Relaxed crystal structures

In2IrO5 (R-3m), relaxed in r2SCAN:
{"group": "R-3m", "cell": {"a": 3.259, "c": 34.209}, "sites": [["In", "6c", 0, 0, 0.21], ["Ir", "3a", 0, 0, 0], ["O", "3b", 0, 0, 0.5], ["O", "6c", 0, 0, 0.0994], ["O", "6c", 0, 0, 0.3562]]}

In2IrO5 (C2/c), relaxed in r2SCAN:
{"group": "C2/c", "cell": {"a": 10.918, "b": 5.433, "c": 7.202, "beta": 111.85}, "sites": [["Ir", "4a", 0, 0, 0], ["In", "8f", 0.1377, 0.4907, 0.2388], ["O", "4e", 0, 0.8267, 0.25], ["O", "8f", 0.9217, 0.3282, 0.0416], ["O", "8f", 0.1756, 0.1455, 0.1371]]}

In2IrO5 (P21/c), relaxed in r2SCAN:
{"group": "P2_1/c", "cell": {"a": 9.326, "b": 5.475, "c": 7.607, "beta": 106.29}, "sites": [["Ir", "4e", 0.1423, 0.749, 0.2973], ["In", "4e", 0.2025, 0.2517, 0.5331], ["In", "4e", 0.4967, 0.2468, 0.8946], ["O", "4e", 0.0395, 0.0617, 0.3307], ["O", "4e", 0.1446, 0.6245, 0.5488], ["O", "4e", 0.2519, 0.0672, 0.786], ["O", "4e", 0.328, 0.5479, 0.934], ["O", "4e", 0.4379, 0.1174, 0.1317]]}

In2IrO5 (C2/m), relaxed in r2SCAN:
{"group": "C2/m", "cell": {"a": 10.745, "b": 5.657, "c": 7.756, "beta": 124.36}, "sites": [["Ir", "4h", 0.5, 0.2749, 0.5], ["In", "4i", 0.1586, 0.5, 0.2375], ["In", "4i", 0.1535, 0, 0.9934], ["O", "4g", 0, 0.2483, 0], ["O", "8j", 0.3101, 0.2699, 0.2053], ["O", "4i", 0.3897, 0.5, 0.5665], ["O", "4i", 0.4122, 0, 0.5595]]}

In2IrO5 (P2/m), relaxed in r2SCAN:
{"group": "P2/m", "cell": {"a": 11.991, "b": 3.286, "c": 11.015, "beta": 103.42}, "sites": [["Ir", "1c", 0, 0, 0.5], ["Ir", "1g", 0.5, 0, 0.5], ["Ir", "2n", 0.0686, 0.5, 0.7938], ["In", "2m", 0.164, 0, 0.101], ["In", "2n", 0.417, 0.5, 0.2003], ["In", "2n", 0.2215, 0.5, 0.4126], ["In", "2m", 0.3354, 0, 0.8828], ["O", "2n", 0.2383, 0.5, 0.2296], ["O", "2m", 0.3433, 0, 0.0735], ["O", "2n", 0.125, 0.5, 0.9762], ["O", "2m", 0.4655, 0, 0.3197], ["O", "2m", 0.0291, 0, 0.198], ["O", "2n", 0.5771, 0.5, 0.1476], ["O", "2n", 0.3991, 0.5, 0.4957], ["O", "2m", 0.1673, 0, 0.7836], ["O", "2m", 0.1686, 0, 0.4931], ["O", "2n", 0.0187, 0.5, 0.6113]]}

In2IrO5 (Cc), relaxed in r2SCAN:
{"group": "Ia", "cell": {"a": 7.891, "b": 25.83, "c": 5.736, "beta": 92.84}, "sites": [["In", "4a", 0.3635, 0.0015, 0.2739], ["In", "4a", 0.6472, 0.0011, 0.71], ["In", "4a", 0.8664, 0.1033, 0.7755], ["In", "4a", 0.1435, 0.1044, 0.2245], ["In", "4a", 0.3568, 0.1108, 0.7866], ["In", "4a", 0.6527, 0.1124, 0.2078], ["Ir", "4a", -0.0006, 0.2097, -0.002], ["Ir", "4a", 0.3325, 0.2089, 0.3368], ["Ir", "4a", 0.6663, 0.2093, 0.6723], ["O", "4a", 0.1102, 0.0736, 0.8545], ["O", "4a", 0.4067, 0.0773, 0.1404], ["O", "4a", 0.7594, 0.0645, 0.484], ["O", "4a", 0.1069, 0.0295, 0.3475], ["O", "4a", 0.402, 0.0331, 0.6428], ["O", "4a", 0.7551, 0.0448, -0.005], ["O", "4a", 0.2319, 0.1738, 0.0386], ["O", "4a", 0.5646, 0.1776, 0.3793], ["O", "4a", 0.9035, 0.1807, 0.6934], ["O", "4a", 0.9089, 0.1425, 0.138], ["O", "4a", 0.2415, 0.1486, 0.5049], ["O", "4a", 0.6025, 0.1429, 0.8419], ["O", "4a", 0.0994, 0.2628, 0.8029], ["O", "4a", 0.4293, 0.2623, 0.1406], ["O", "4a", 0.7622, 0.2619, 0.4717]]}

In2IrO5 (C2/c), relaxed in r2SCAN:
{"group": "C2/c", "cell": {"a": 67.518, "b": 5.061, "c": 5.574, "beta": 90.79}, "sites": [["Ir", "4c", 0.25, 0.25, 0], ["Ir", "8f", 0.2857, 0.249, 0.6515], ["Ir", "8f", 0.3211, 0.253, 0.3034], ["In", "8f", 0.3563, 0.2561, 0.9154], ["In", "8f", 0.3865, 0.262, 0.3624], ["In", "8f", 0.4208, 0.2403, -0.0269], ["In", "8f", 0.4505, 0.2428, 0.4143], ["In", "8f", 0.4852, 0.2578, 0.0293], ["O", "8f", 0.2596, 0.5678, 0.1953], ["O", "8f", 0.2761, 0.9317, 0.457], ["O", "8f", 0.295, 0.5734, 0.8451], ["O", "8f", 0.3119, 0.9382, 0.1048], ["O", "8f", 0.3305, 0.5435, 0.5118], ["O", "8f", 0.3497, 0.8889, 0.7729], ["O", "8f", 0.372, 0.5543, 0.1437], ["O", "8f", 0.3906, 0.8901, 0.5046], ["O", "8f", 0.4164, 0.6127, 0.8319], ["O", "8f", 0.4356, 0.9449, 0.1935], ["O", "8f", 0.4552, 0.615, 0.5548], ["O", "8f", 0.4805, 0.8856, 0.8887], ["O", "4e", 0.5, 0.5551, 0.25]]}

In2IrO5 (Pnma), relaxed in r2SCAN:
{"group": "Pnma", "cell": {"a": 7.167, "b": 3.678, "c": 14.716}, "sites": [["In", "4c", 0.0819, 0.25, 0.0925], ["In", "4c", 0.3377, 0.75, 0.24], ["Ir", "4c", 0.1082, 0.25, 0.4323], ["O", "4c", 0.2815, 0.25, 0.3277], ["O", "4c", 0.3497, 0.25, 0.5043], ["O", "4c", 0.3744, 0.25, 0.149], ["O", "4c", 0.0754, 0.75, 0.1816], ["O", "4c", 0.0692, 0.75, 0.4559]]}

In2IrO5 (P-1), relaxed in r2SCAN:
{"group": "P-1", "cell": {"a": 5.988, "b": 5.54, "c": 7.421, "alpha": 88.7, "beta": 107.32, "gamma": 120.3}, "sites": [["In", "1a", 0, 0, 0], ["In", "1b", 0, 0, 0.5], ["In", "2i", 0.7035, 0.3526, 0.2853], ["Ir", "2i", 0.2281, 0.6097, 0.2082], ["O", "2i", 0.0176, 0.7947, 0.2575], ["O", "2i", 0.8407, 0.2705, 0.0553], ["O", "2i", 0.1628, 0.4277, 0.4343], ["O", "2i", 0.3655, 0.3716, 0.1455], ["O", "2i", 0.5995, 0.9351, 0.3284]]}

In2IrO5 (P-1), no spin, relaxed in r2SCAN:
{"group": "P-1", "cell": {"a": 5.945, "b": 5.539, "c": 7.448, "alpha": 88.63, "beta": 106.77, "gamma": 120.47}, "sites": [["In", "1a", 0, 0, 0], ["In", "1b", 0, 0, 0.5], ["In", "2i", 0.7037, 0.3525, 0.2889], ["Ir", "2i", 0.2269, 0.6082, 0.207], ["O", "2i", 0.0195, 0.7961, 0.2572], ["O", "2i", 0.8425, 0.2752, 0.0551], ["O", "2i", 0.1625, 0.4265, 0.4343], ["O", "2i", 0.3663, 0.3722, 0.1452], ["O", "2i", 0.6, 0.9353, 0.3294]]}

In2SnO5 (C2/c), no spin, relaxed in r2SCAN:
{"group": "C2/c", "cell": {"a": 10.965, "b": 5.42, "c": 7.442, "beta": 111.51}, "sites": [["Sn", "4a", 0, 0, 0], ["In", "8f", 0.1366, 0.4973, 0.2339], ["O", "4e", 0, 0.809, 0.25], ["O", "8f", 0.9214, 0.3297, 0.0482], ["O", "8f", 0.1791, 0.1498, 0.1447]]}

In2SnO5 (Cc), no spin, relaxed in r2SCAN:
{"group": "Ia", "cell": {"a": 7.964, "b": 26.473, "c": 5.813, "beta": 93.73}, "sites": [["In", "4a", 0.3635, 0.0009, 0.2739], ["In", "4a", 0.649, 0.0014, 0.7049], ["In", "4a", 0.8678, 0.1002, 0.7751], ["In", "4a", 0.1476, 0.1009, 0.2192], ["In", "4a", 0.3565, 0.1066, 0.7854], ["In", "4a", 0.6552, 0.1092, 0.2026], ["Sn", "4a", 0.0005, 0.2064, -0.0037], ["Sn", "4a", 0.336, 0.2048, 0.3374], ["Sn", "4a", 0.6657, 0.2056, 0.676], ["O", "4a", 0.1115, 0.071, 0.8519], ["O", "4a", 0.4079, 0.0745, 0.138], ["O", "4a", 0.7601, 0.063, 0.4823], ["O", "4a", 0.1079, 0.0285, 0.3453], ["O", "4a", 0.4029, 0.0316, 0.6397], ["O", "4a", 0.7565, 0.0433, -0.0081], ["O", "4a", 0.2352, 0.1689, 0.0332], ["O", "4a", 0.5733, 0.1735, 0.3708], ["O", "4a", 0.9042, 0.1755, 0.6869], ["O", "4a", 0.9125, 0.137, 0.1312], ["O", "4a", 0.2463, 0.1431, 0.4999], ["O", "4a", 0.6017, 0.1378, 0.8419], ["O", "4a", 0.099, 0.2627, 0.8013], ["O", "4a", 0.4284, 0.2631, 0.1472], ["O", "4a", 0.761, 0.2637, 0.4844]]}

In2IrO5 (C2/m), relaxed in r2SCAN:
{"group": "C2/m", "cell": {"a": 91.739, "b": 3.236, "c": 6.551, "beta": 89.23}, "sites": [["Ir", "2a", 0, 0, 0], ["Ir", "2d", 0, 0.5, 0.5], ["Ir", "4i", 0.0342, 0.5, 0.9953], ["Ir", "4i", 0.0341, 0, 0.4945], ["Ir", "4i", 0.0683, 0, 0.9912], ["Ir", "4i", 0.0681, 0.5, 0.4946], ["In", "4i", 0.1026, 0, 0.4447], ["In", "4i", 0.1044, 0.5, 0.9292], ["In", "4i", 0.1314, 0, 0.1838], ["In", "4i", 0.1345, 0.5, 0.6741], ["In", "4i", 0.1677, 0.5, 0.1665], ["In", "4i", 0.1708, 0, 0.6521], ["In", "4i", 0.1973, 0.5, 0.9064], ["In", "4i", 0.2004, 0, 0.3926], ["In", "4i", 0.2336, 0, 0.8869], ["In", "4i", 0.2367, 0.5, 0.3729], ["O", "4i", 0, 0, 0.3097], ["O", "4i", 0.013, 0.5, 0.997], ["O", "4i", 0.0211, 0.5, 0.4978], ["O", "4i", 0.0341, 0, 0.1851], ["O", "4i", 0.0343, 0, 0.8048], ["O", "4i", 0.047, 0.5, 0.4895], ["O", "4i", 0.0554, 0.5, 0.9971], ["O", "4i", 0.069, 0, 0.3025], ["O", "4i", 0.0678, 0, 0.6844], ["O", "4i", 0.0815, 0.5, 0.9833], ["O", "4i", 0.0897, 0.5, 0.5177], ["O", "4i", 0.1066, 0, 0.1381], ["O", "4i", 0.1124, 0, 0.7292], ["O", "4i", 0.124, 0.5, 0.3948], ["O", "4i", 0.1297, 0.5, 0.9796], ["O", "4i", 0.1481, 0, 0.6399], ["O", "4i", 0.154, 0, 0.1999], ["O", "4i", 0.1725, 0.5, 0.8605], ["O", "4i", 0.178, 0.5, 0.4454], ["O", "4i", 0.1901, 0, 0.114], ["O", "4i", 0.1955, 0, 0.6984], ["O", "4i", 0.2141, 0.5, 0.3608], ["O", "4i", 0.2199, 0.5, 0.9187], ["O", "4i", 0.2385, 0, 0.5812], ["O", "4i", 0.2439, 0, 0.1656]]}

In2IrO5 (Pc), relaxed in r2SCAN:
{"group": "Pc", "cell": {"a": 6.985, "b": 15.275, "c": 10.043, "beta": 133.89}, "sites": [["In", "2a", 0, 0.0018, 0], ["In", "2a", 0.0408, 0.1681, 0.2891], ["In", "2a", 0.0483, 0.4838, 0.7946], ["In", "2a", 0.0542, 0.3272, 0.5513], ["In", "2a", 0.0551, 0.3304, 0.0556], ["In", "2a", 0.5174, 0.1594, 0.2635], ["In", "2a", 0.5478, 0.4845, 0.7975], ["In", "2a", 0.5536, 0.3283, 0.0536], ["Ir", "2a", 0.0252, 0.1657, 0.7786], ["Ir", "2a", 0.5049, 0.0075, 0.5046], ["Ir", "2a", 0.5298, 0.1644, 0.78], ["Ir", "2a", 0.5459, 0.3363, 0.5433], ["O", "2a", 0.2233, 0.2037, 0.7248], ["O", "2a", 0.2409, 0.069, 0.9565], ["O", "2a", 0.2525, 0.2412, 0.0066], ["O", "2a", 0.2533, 0.4134, 0.4909], ["O", "2a", 0.2552, 0.0743, 0.2601], ["O", "2a", 0.3034, 0.4059, 0.8002], ["O", "2a", 0.3125, 0.0879, 0.5545], ["O", "2a", 0.3145, 0.2603, 0.3122], ["O", "2a", 0.344, 0.4146, 0.0957], ["O", "2a", 0.3914, 0.2615, 0.6055], ["O", "2a", 0.6538, 0.0639, 0.9402], ["O", "2a", 0.7467, 0.4155, 0.4973], ["O", "2a", 0.7498, 0.0683, 0.2431], ["O", "2a", 0.7614, 0.2401, 0.0092], ["O", "2a", 0.7888, 0.405, 0.788], ["O", "2a", 0.7897, 0.0901, 0.5488], ["O", "2a", 0.8008, 0.2512, 0.3055], ["O", "2a", 0.8323, 0.2674, 0.6203], ["O", "2a", 0.837, 0.1279, 0.8381], ["O", "2a", 0.8475, 0.4132, 0.0968]]}
